Relaxed structures from a DFT study of La on Zr's site next to interstitial H in ZrO2 (P21/c)

They can include metastable forms, forms that only their symmetry keeps from distorting, and reference structures, such as a clean host or a free molecule. Many lattices were held, and may come from another functional. Learned potentials proposed many of the starting structures, and made any amorphous part.

A supercell with the defect (1 H, 1 La, 96 O and 47 Zr atoms, charge -2), relaxed in r2SCAN:
145
Lattice="-4.2917 -10.4497 -5.2508 4.2917 -10.4497 5.2508 -11.1685 5.2249 5.2802" pbc="T T T"
Zr -3.38 -10.229 -3.736
O -4.974 -9.134 -2.73
O -4.502 -11.802 -2.551
O -4.443 -6.628 -2.488
O -2.533 -14.691 -2.069
O -7.793 -9.603 -1.789
O -2.627 -9.563 -1.821
O -2.539 -4.314 -1.812
Zr -6.042 -10.682 -1.513
Zr -6.034 -5.504 -1.463
Zr -3.834 -13.358 -1.184
Zr -8.97 -8.067 -1.092
Zr -3.806 -8.076 -1.084
O -2.186 -12.151 -0.948
O -2.104 -17.371 -0.785
O -7.241 -12.179 -0.787
O -7.2 -7.075 -0.791
O -12.379 -6.991 -0.837
O -2.086 -6.952 -0.811
O -0.241 -19.646 -0.11
O -5.454 -14.356 -0.108
O -10.543 -9.195 -0.115
O -5.397 -9.197 -0.094
O -0.28 -9.172 -0.109
O -10.542 -3.957 -0.1
O -5.394 -3.96 -0.054
O -0.229 -3.958 -0.131
O -4.874 -11.728 0.123
O -10.058 -6.497 0.12
O -4.913 -6.491 0.146
O -2.942 -14.528 0.33
O -13.364 -3.481 0.843
O -3.054 -3.488 0.828
O -8.229 -3.444 0.82
O -8.245 -8.702 0.856
O -3.116 -8.617 0.866
Zr -1.335 -18.067 1.136
Zr -6.458 -12.842 1.125
Zr -11.635 -7.622 1.098
Zr -6.5 -7.629 1.128
Zr -1.341 -7.605 1.109
Zr -11.6 -2.412 1.095
Zr -6.488 -2.407 1.11
Zr -1.325 -2.378 1.089
La -1.51 -12.952 1.184
Zr 0.949 -15.486 1.533
Zr 0.868 -10.25 1.524
Zr -9.394 -4.991 1.511
Zr 0.916 -5.001 1.461
Zr -4.251 0.217 1.543
Zr -4.225 -15.388 1.586
Zr -9.413 -10.235 1.551
Zr -4.275 -10.205 1.563
Zr -4.254 -5 1.556
O -7.692 -11.321 1.824
O -2.492 -11.022 1.836
O -12.81 -6.086 1.783
O -7.655 -6.073 1.8
O -2.51 -6.071 1.83
O -2.533 -0.891 1.826
O -7.64 -0.841 1.772
O -2.519 -16.615 1.911
H -3.906 -13.373 2.102
O -10.974 -9.096 2.505
O -5.851 -9.072 2.549
O -0.661 -9.059 2.539
O -10.974 -3.888 2.529
O -5.829 -3.869 2.543
O -0.674 -3.897 2.494
O -5.825 1.334 2.522
O -5.948 -14.369 2.552
O -0.572 -14.492 2.67
O -10.491 -6.574 2.725
O -0.179 -6.539 2.745
O -10.469 -1.359 2.737
O -5.367 -17.048 2.757
O -10.526 -11.779 2.786
O -5.406 -11.731 2.751
O -5.342 -6.548 2.765
O -5.349 -1.349 2.775
O -0.122 -11.729 2.862
O 1.683 -9.525 3.429
O -8.65 -4.36 3.44
O -8.655 0.839 3.443
O -8.688 -14.826 3.49
O -8.654 -9.573 3.46
O -3.504 -4.344 3.469
O -3.561 -15.021 3.617
O -3.562 -9.582 3.556
Zr -6.916 -15.885 3.747
Zr -12.099 -10.652 3.75
Zr -12.071 -5.476 3.747
Zr -6.921 -5.436 3.745
Zr -12.046 -0.229 3.74
Zr -6.922 -0.226 3.736
Zr -6.935 -10.663 3.753
Zr -1.764 -10.612 3.759
Zr -1.768 -5.442 3.756
Zr -4.619 -13.292 4.042
Zr -9.822 2.392 4.14
Zr -9.85 -13.275 4.189
Zr 0.484 -13.292 4.179
Zr -9.837 -8.046 4.168
Zr -4.701 -8.033 4.19
Zr 0.479 -8.029 4.163
Zr -9.847 -2.856 4.166
Zr -4.681 -2.821 4.186
O -2.87 -12.254 4.352
O -8.074 -6.977 4.44
O -2.952 -6.959 4.448
O -8.104 -1.762 4.426
O -8.112 -12.192 4.455
O 2.212 -12.171 4.453
O -11.268 -9.287 5.115
O -6.265 -9.177 5.167
O -1.101 -9.149 5.159
O -6.26 -3.959 5.156
O -10.866 -6.448 5.321
O -10.927 -11.77 5.432
O -5.759 -11.718 5.354
O -0.63 -11.709 5.417
O -5.777 -6.476 5.393
O -0.639 -6.46 5.385
O -10.921 -1.288 5.366
O -5.796 -1.275 5.396
O -10.908 3.952 5.377
O -9.048 1.716 5.994
O -9.065 -8.697 6.109
O -3.95 -8.662 6.122
O 1.231 -8.726 6.065
O -9.087 -3.519 6.062
O -3.946 -3.458 6.103
Zr -7.353 -7.611 6.379
Zr -2.189 -7.596 6.379
Zr -7.367 -2.406 6.368
Zr -5.103 -10.233 6.767
Zr -5.109 -4.992 6.804
O -8.498 -11.335 7.079
O -8.543 -6.089 7.086
O -3.389 -6.078 7.066
O -8.553 -0.92 7.061
O -6.667 -9.105 7.773
O -6.695 -3.866 7.786
O -6.218 -6.559 8.004
Zr -7.786 -5.432 8.997

A supercell with the defect (1 H, 1 La, 48 O and 23 Zr atoms, charge -2), relaxed in r2SCAN:
73
Lattice="-6.0151 5.2249 5.2704 -6.0151 -5.2249 5.2704 3.43 0 10.5114" pbc="T T T"
O -3.543 0.864 3.548
Zr -1.76 -0.169 3.753
Zr -4.697 2.419 4.189
O -2.89 -1.809 4.352
O -1.086 1.269 5.173
O -5.722 3.999 5.334
O -5.762 -1.319 5.397
O -0.628 -1.274 5.401
O -3.946 -3.465 6.062
O -3.946 1.784 6.163
Zr -2.204 -2.416 6.333
Zr -2.205 2.824 6.392
Zr -5.077 0.178 6.796
Zr 0.043 0.218 6.799
O -3.347 -0.868 7.038
O -6.676 -3.867 7.815
O -1.532 1.348 7.783
O -6.586 1.186 7.933
O -6.147 -1.39 8.021
O -1.075 -1.358 7.981
O -6.133 3.95 8.119
O -4.328 -4.328 8.696
O -4.27 0.877 8.709
O 0.764 0.887 8.723
O -9.562 0.681 8.87
Zr -7.758 -0.286 9.041
Zr -2.592 -0.221 9.006
Zr 2.512 -0.236 9.013
Zr -5.508 -2.844 9.44
Zr -5.517 2.381 9.418
O -8.912 -1.841 9.743
O -3.783 -1.734 9.712
O -3.788 3.49 9.682
O -7.122 1.258 10.441
O -1.962 1.279 10.404
O -6.617 -1.293 10.64
O -1.444 -1.264 10.661
O -4.776 -3.493 11.347
O -4.755 1.729 11.259
O 0.312 1.832 11.364
Zr -3.043 2.863 11.625
Zr -3.016 -2.397 11.651
Zr -11.145 0.214 12.044
Zr -5.954 0.223 12.002
Zr -0.842 0.267 12.078
O -4.266 -0.908 12.313
O -9.374 -0.839 12.33
O 0.93 -0.584 12.348
O -4.257 4.352 12.315
H -0.538 -2.916 12.588
O -7.56 1.327 13.031
O -2.408 1.387 13.03
O -2.539 -3.923 13.088
O -7.058 -1.328 13.286
O -1.997 -1.266 13.301
O -1.935 3.876 13.259
O -5.136 0.995 13.719
Zr -8.642 -0.21 14.274
Zr -3.533 -0.191 14.268
Zr -1.231 -2.846 14.578
Zr -6.429 2.324 14.609
Zr -6.406 -2.809 14.706
O -4.792 3.519 14.86
O -4.693 -1.702 14.985
O -2.701 1.171 15.633
O -2.866 -3.957 15.687
O -8.038 1.319 15.681
O -7.519 -1.225 15.916
O -5.53 1.141 16.117
Zr -3.899 -2.392 16.899
La -4.108 2.717 16.978
Zr -6.82 0.291 17.379
O -5.085 -0.918 17.687

A supercell with the defect (1 H, 1 La, 48 O and 23 Zr atoms, charge -2), relaxed in HSE06:
73
Lattice="-6.0151 5.2249 5.2704 -6.0151 -5.2249 5.2704 3.43 0 10.5114" pbc="T T T"
O -3.522 0.905 3.515
Zr -1.761 -0.173 3.748
Zr -4.693 2.418 4.189
O -2.912 -1.778 4.384
O -1.074 1.272 5.16
O -5.73 4.002 5.336
O -5.775 -1.319 5.407
O -0.641 -1.274 5.412
O -3.929 -3.492 6.039
O -3.927 1.755 6.134
Zr -2.205 -2.415 6.332
Zr -2.208 2.826 6.387
Zr -5.069 0.176 6.797
Zr 0.046 0.22 6.798
O -3.366 -0.899 7.068
O -6.664 -3.876 7.801
O -1.522 1.344 7.772
O -6.57 1.181 7.927
O -6.16 -1.396 8.029
O -1.087 -1.357 7.991
O -6.145 3.945 8.131
O -4.314 -4.307 8.673
O -4.254 0.9 8.688
O 0.773 0.902 8.701
O -9.534 0.71 8.835
Zr -7.753 -0.288 9.034
Zr -2.597 -0.223 9.007
Zr 2.509 -0.233 9.008
Zr -5.501 -2.849 9.439
Zr -5.509 2.375 9.424
O -3.799 -1.714 9.736
O -3.804 3.513 9.71
O -8.93 -1.806 9.767
O -7.107 1.26 10.436
O -1.95 1.286 10.394
O -6.628 -1.292 10.647
O -1.469 -1.256 10.667
O -4.741 1.708 11.249
O -4.766 -3.512 11.327
O 0.33 1.803 11.337
Zr -3.046 2.868 11.626
Zr -3.018 -2.398 11.651
Zr -11.137 0.217 12.044
Zr -5.948 0.222 12.009
Zr -0.838 0.271 12.079
O -4.279 -0.929 12.339
O -4.269 4.336 12.335
O -9.389 -0.867 12.359
O 0.907 -0.618 12.376
H -0.566 -2.904 12.575
O -7.545 1.325 13.028
O -2.397 1.386 13.02
O -2.532 -3.931 13.085
O -7.072 -1.331 13.293
O -2.006 -1.267 13.31
O -1.947 3.877 13.265
O -5.132 0.997 13.722
Zr -8.644 -0.213 14.275
Zr -3.536 -0.2 14.268
Zr -1.227 -2.849 14.577
Zr -6.421 2.326 14.612
Zr -6.402 -2.814 14.704
O -4.806 3.537 14.877
O -4.701 -1.693 15.001
O -2.689 1.167 15.623
O -2.85 -3.954 15.678
O -8.031 1.324 15.675
O -7.529 -1.226 15.921
O -5.532 1.159 16.125
Zr -3.904 -2.394 16.895
La -4.092 2.718 16.972
Zr -6.816 0.299 17.377
O -5.092 -0.934 17.694

A supercell with the defect (1 H, 1 La, 48 O and 23 Zr atoms, charge -2), relaxed in PBEsol:
73
Lattice="-6.0151 5.2249 5.2704 -6.0151 -5.2249 5.2704 3.43 0 10.5114" pbc="T T T"
O -3.525 0.888 3.529
Zr -1.756 -0.179 3.754
Zr -4.696 2.413 4.187
O -2.907 -1.793 4.37
O -1.081 1.27 5.169
O -5.725 3.999 5.335
O -5.765 -1.317 5.399
O -0.634 -1.274 5.404
O -3.936 -3.483 6.046
O -3.932 1.768 6.147
Zr -2.203 -2.411 6.333
Zr -2.201 2.832 6.391
Zr -5.075 0.184 6.799
Zr 0.045 0.224 6.798
O -3.361 -0.888 7.058
O -6.674 -3.87 7.811
O -1.53 1.346 7.78
O -6.578 1.189 7.929
O -6.152 -1.391 8.024
O -1.077 -1.361 7.982
O -6.136 3.948 8.124
O -4.319 -4.318 8.685
O -4.26 0.888 8.702
O 0.767 0.887 8.715
O -9.54 0.71 8.838
Zr -7.753 -0.289 9.034
Zr -2.589 -0.229 9.007
Zr 2.514 -0.243 9.011
Zr -5.507 -2.849 9.443
Zr -5.517 2.374 9.423
O -3.789 -1.727 9.725
O -3.798 3.499 9.696
O -8.925 -1.816 9.756
O -7.118 1.257 10.437
O -1.959 1.282 10.403
O -6.618 -1.293 10.64
O -1.45 -1.257 10.659
O -4.766 -3.5 11.341
O -4.749 1.722 11.262
O 0.325 1.816 11.351
Zr -3.037 2.87 11.625
Zr -3.003 -2.392 11.652
Zr -11.148 0.223 12.046
Zr -5.954 0.226 12.003
Zr -0.842 0.274 12.079
O -9.387 -0.856 12.346
O -4.268 -0.915 12.323
O -4.262 4.343 12.325
O 0.913 -0.614 12.367
H -0.595 -2.904 12.556
O -7.556 1.323 13.027
O -2.407 1.388 13.031
O -2.551 -3.93 13.092
O -7.062 -1.332 13.284
O -1.994 -1.262 13.304
O -1.934 3.878 13.259
O -5.138 0.987 13.729
Zr -8.64 -0.22 14.271
Zr -3.531 -0.201 14.268
Zr -1.239 -2.852 14.579
Zr -6.429 2.319 14.611
Zr -6.406 -2.82 14.704
O -4.8 3.524 14.868
O -4.696 -1.702 14.991
O -2.696 1.17 15.633
O -2.861 -3.956 15.685
O -8.035 1.318 15.678
O -7.52 -1.225 15.914
O -5.523 1.161 16.131
Zr -3.897 -2.386 16.899
La -4.087 2.723 16.967
Zr -6.826 0.303 17.375
O -5.092 -0.925 17.685

A supercell with the defect (1 H, 1 La, 48 O and 23 Zr atoms, charge -2), relaxed in RPBE:
73
Lattice="-6.0151 5.2249 5.2704 -6.0151 -5.2249 5.2704 3.43 0 10.5114" pbc="T T T"
O -3.561 0.83 3.579
Zr -1.758 -0.173 3.755
Zr -4.701 2.417 4.19
O -2.871 -1.834 4.327
O -1.097 1.266 5.18
O -5.718 3.997 5.335
O -5.754 -1.315 5.389
O -0.613 -1.27 5.393
O -3.961 -3.438 6.09
O -3.968 1.817 6.194
Zr -2.201 -2.411 6.331
Zr -2.205 2.829 6.392
Zr -5.079 0.181 6.792
Zr 0.039 0.224 6.799
O -3.326 -0.834 7.003
O -6.687 -3.862 7.822
O -1.545 1.356 7.791
O -6.6 1.193 7.931
O -6.133 -1.389 8.014
O -1.063 -1.358 7.975
O -6.122 3.945 8.108
O -4.344 -4.357 8.723
O -4.289 0.846 8.734
O 0.751 0.869 8.746
O -9.58 0.661 8.9
Zr -7.758 -0.288 9.041
Zr -2.589 -0.223 9.004
Zr 2.512 -0.24 9.016
Zr -5.509 -2.846 9.44
Zr -5.521 2.381 9.413
O -3.766 3.457 9.646
O -8.898 -1.869 9.719
O -3.761 -1.763 9.68
O -7.136 1.255 10.443
O -1.973 1.268 10.412
O -6.605 -1.29 10.632
O -1.422 -1.272 10.66
O -4.771 1.756 11.277
O -4.791 -3.467 11.37
O 0.296 1.854 11.388
Zr -3.041 2.865 11.623
Zr -3.013 -2.394 11.651
Zr -11.148 0.214 12.044
Zr -5.957 0.229 11.999
Zr -0.843 0.264 12.081
O -4.247 -0.88 12.28
O -9.355 -0.809 12.301
O 0.945 -0.565 12.326
O -4.244 4.376 12.289
H -0.53 -2.924 12.6
O -7.574 1.332 13.036
O -2.417 1.391 13.036
O -2.551 -3.914 13.094
O -7.042 -1.328 13.28
O -1.986 -1.268 13.296
O -1.928 3.875 13.257
O -5.143 0.984 13.729
Zr -8.638 -0.214 14.273
Zr -3.53 -0.192 14.266
Zr -1.232 -2.847 14.58
Zr -6.438 2.322 14.612
Zr -6.413 -2.811 14.709
O -4.78 3.501 14.841
O -4.686 -1.716 14.965
O -2.715 1.174 15.64
O -2.878 -3.96 15.693
O -8.047 1.311 15.69
O -7.51 -1.223 15.913
O -5.528 1.143 16.125
Zr -3.899 -2.39 16.9
La -4.115 2.721 16.979
Zr -6.824 0.297 17.388
O -5.08 -0.906 17.678
